Relaxed surfaces of AlCr2 (I4/mmm)

Miller indices refer to the conventional cell with roughly a = 3.0 Å, c = 8.6 Å. A slab's termination, or an adsorbate's site, needn't be the most stable one. Unless it was free, the lattice is the bulk crystal's, which may come from another functional.

A (001) slab (4 Al and 8 Cr atoms, net moment 0.1 μB), relaxed in r2SCAN with the first 6 atoms held:
12
Lattice="3.0095 0 0 0 3.0095 0 0 0 30.4303" pbc="T T F"
Cr 1.505 1.505 11.564
Cr 0 0 12.897
Al 1.505 1.505 14.442
Cr 0 0 15.988
Cr 1.505 1.505 17.321
Al 0 0 18.866
Cr 0 0 7.042
Cr 1.505 1.505 8.396
Al 0 0 9.992
Cr 1.505 1.505 20.397
Cr 0 0 21.783
Al 1.505 1.505 23.178

A (110) slab (10 Al and 20 Cr atoms), relaxed in r2SCAN:
30
Lattice="4.2561 0 0 0 8.8479 0 0 0 22.7922" pbc="T T F"
Al 0 0 7.031
Al 2.128 4.424 7.031
Cr 2.128 1.556 7.121
Cr 0 2.868 7.121
Cr 0 5.98 7.121
Cr 2.128 7.291 7.121
Al 2.128 0 9.252
Cr 0 1.544 9.254
Cr 2.128 2.88 9.254
Al 0 4.424 9.252
Cr 2.128 5.968 9.254
Cr 0 7.304 9.254
Al 0 0 11.396
Cr 2.128 1.537 11.396
Cr 0 2.887 11.396
Al 2.128 4.424 11.396
Cr 0 5.961 11.396
Cr 2.128 7.311 11.396
Al 2.128 0 13.541
Cr 0 1.544 13.539
Cr 2.128 2.88 13.539
Al 0 4.424 13.541
Cr 2.128 5.968 13.539
Cr 0 7.304 13.539
Cr 2.128 1.556 15.671
Cr 0 2.868 15.671
Cr 0 5.98 15.671
Cr 2.128 7.291 15.671
Al 0 0 15.761
Al 2.128 4.424 15.761

A (103) slab (10 Al and 20 Cr atoms), relaxed in r2SCAN:
30
Lattice="3.0095 0 0 0 12.6412 0 0 0 22.807" pbc="T T F"
Cr 1.505 2.177 7.052
Cr 0 8.497 7.052
Cr 0 0.2 7.213
Al 0 4.334 7.157
Cr 1.505 6.521 7.213
Al 1.505 10.654 7.157
Cr 1.505 0.005 9.215
Al 0 2.183 9.24
Cr 0 6.326 9.215
Al 1.505 8.504 9.24
Cr 1.505 4.342 9.398
Cr 0 10.662 9.398
Al 0 0 11.403
Cr 1.505 2.151 11.424
Cr 0 4.169 11.383
Al 1.505 6.321 11.403
Cr 0 8.472 11.424
Cr 1.505 10.49 11.383
Cr 0 1.979 13.409
Cr 1.505 8.3 13.409
Al 1.505 4.137 13.567
Cr 0 6.316 13.592
Al 0 10.458 13.567
Cr 1.505 12.636 13.592
Al 1.505 1.987 15.65
Cr 1.505 6.12 15.594
Al 0 8.308 15.65
Cr 0 12.441 15.594
Cr 0 4.144 15.755
Cr 1.505 10.465 15.755

A (105) slab (14 Al and 28 Cr atoms), relaxed in r2SCAN:
42
Lattice="3.0095 0 0 0 17.4561 0 0 0 24.958" pbc="T T F"
Al 1.505 0.858 7.203
Cr 1.505 11.646 7.645
Cr 0 3.016 7.66
Cr 1.505 4.975 8.001
Cr 0 13.67 7.978
Al 0 7.055 8.632
Al 1.505 15.819 8.645
Cr 1.505 9.168 9.232
Cr 0 0.388 9.262
Cr 1.505 2.392 9.586
Cr 0 11.129 9.593
Al 0 4.509 10.129
Al 1.505 13.242 10.154
Cr 1.505 6.571 10.821
Cr 0 15.32 10.791
Cr 0 8.525 11.13
Cr 1.505 17.266 11.172
Al 0 1.888 11.706
Al 1.505 10.624 11.696
Cr 1.505 3.972 12.245
Cr 0 12.712 12.281
Cr 0 5.943 12.713
Cr 1.505 14.659 12.677
Al 1.505 8.026 13.252
Al 0 16.747 13.262
Cr 1.505 1.39 13.828
Cr 0 10.105 13.786
Cr 0 3.344 14.137
Cr 1.505 12.051 14.167
Al 1.505 5.406 14.828
Al 0 14.128 14.804
Cr 0 7.523 15.372
Cr 1.505 16.241 15.365
Cr 0 0.746 15.726
Cr 1.505 9.526 15.696
Al 1.505 2.86 16.326
Al 0 11.552 16.313
Cr 0 4.94 16.957
Cr 1.505 13.7 16.98
Cr 1.505 6.898 17.297
Cr 0 15.724 17.312
Al 0 9.057 17.755

A (001) slab (16 Al and 32 Cr atoms, net moment 2.7 μB), relaxed in r2SCAN:
48
Lattice="3.0095 0 0 0 12.0381 0 0 0 31.9758" pbc="T T F"
Al 0 9.058 7.141
Al 0 12.009 7.141
Cr 1.505 1.549 8.639
Cr 1.505 4.514 8.614
Cr 1.505 7.479 8.639
Cr 1.505 10.533 8.66
Cr 0 0.012 9.988
Cr 0 3.016 9.985
Cr 0 6.012 9.985
Cr 0 9.016 9.988
Al 1.505 1.525 11.549
Al 1.505 7.503 11.549
Al 1.505 10.533 11.54
Al 1.505 4.514 11.575
Cr 0 0.002 13.095
Cr 0 3.009 13.131
Cr 0 6.02 13.131
Cr 0 9.026 13.095
Cr 1.505 1.505 14.44
Cr 1.505 7.524 14.44
Cr 1.505 10.533 14.429
Cr 1.505 4.514 14.451
Al 0 0 15.983
Al 0 3.009 15.993
Al 0 6.019 15.993
Al 0 9.028 15.983
Cr 1.505 1.505 17.536
Cr 1.505 4.514 17.547
Cr 1.505 7.524 17.536
Cr 1.505 10.533 17.525
Cr 0 0.001 18.845
Cr 0 9.028 18.845
Cr 0 3.007 18.881
Cr 0 6.021 18.881
Al 1.505 1.484 20.427
Al 1.505 4.514 20.436
Al 1.505 7.544 20.427
Al 1.505 10.533 20.401
Cr 0 2.997 21.987
Cr 0 6.031 21.987
Cr 0 9.035 21.991
Cr 0 12.031 21.991
Cr 1.505 1.46 23.337
Cr 1.505 4.514 23.316
Cr 1.505 7.568 23.337
Cr 1.505 10.533 23.362
Al 0 3.039 24.835
Al 0 5.99 24.835
